Relaxed point defects in V4SiC2 (Cmcm)

Each is one defect in a periodic cell, named by the atoms that it adds and removes. Nearby atoms may have rearranged, and its site needn't be the most stable one. Unless it was free, the lattice is the bulk crystal's, which may come from another functional.

One interstitial He atom (C20HeSi10V40), relaxed in r2SCAN with the lattice free:
71
Lattice="7.5749 -4.87 -0.0383 7.5749 4.87 0.0383 0 0.081 10.3934" pbc="T T T"
V 7.605 -4.849 -0.03
V 6.029 0.021 0.009
C 4.527 -1.301 0.581
C 7.573 -1.302 0.624
C 10.605 -1.306 0.641
C 9.108 3.569 0.619
C 6.062 3.568 0.662
He 3.03 0.409 0.935
V 6.057 -2.553 1.075
V 9.074 -2.509 1.127
V 7.578 2.317 1.113
V 10.605 2.335 1.114
V 4.561 2.361 1.165
Si 7.603 -3.778 2.577
V 1.521 -0.808 2.603
V 4.539 -0.808 2.603
V 7.559 -0.753 2.583
V 13.651 -0.753 2.583
V 10.605 -0.745 2.595
Si 6.032 1.092 2.615
Si 9.082 1.107 2.61
Si 12.128 1.107 2.61
Si 3.03 1.157 2.869
V 6.065 -2.505 4.056
V 9.066 -2.449 4.11
V 10.605 2.342 4.094
V 4.568 2.421 4.148
V 7.57 2.365 4.094
C 4.542 -1.271 4.553
C 7.549 -1.236 4.554
C 10.605 -1.23 4.574
C 6.086 3.634 4.592
C 9.093 3.599 4.592
V 7.587 -4.805 5.171
V 3.03 0.069 5.209
V 6.048 0.065 5.21
V 9.084 0.069 5.206
V 12.126 0.069 5.206
C 6.078 -3.492 5.8
C 9.094 -3.471 5.814
C 7.556 1.378 5.839
C 10.605 1.37 5.838
C 4.54 1.399 5.852
V 4.561 -2.275 6.268
V 7.569 -2.229 6.299
V 10.605 -2.219 6.318
V 6.065 2.641 6.337
V 9.074 2.595 6.306
Si 3.03 -1.031 7.651
Si 6.052 -0.985 7.75
Si 9.081 -0.974 7.786
Si 12.128 -0.974 7.786
V 1.517 0.886 7.806
V 4.542 0.886 7.806
V 7.56 0.88 7.805
V 10.605 0.868 7.799
V 13.65 0.88 7.805
Si 7.583 3.885 7.789
V 4.54 -2.223 9.212
V 7.58 -2.213 9.248
V 10.605 -2.192 9.275
V 9.095 2.647 9.25
V 6.055 2.657 9.286
C 6.076 -3.463 9.727
C 9.099 -3.45 9.733
C 4.536 1.42 9.772
C 7.558 1.407 9.765
C 10.605 1.404 9.753
V 3.03 -0.072 9.863
V 9.085 0.098 10.376
V 12.125 0.098 10.376
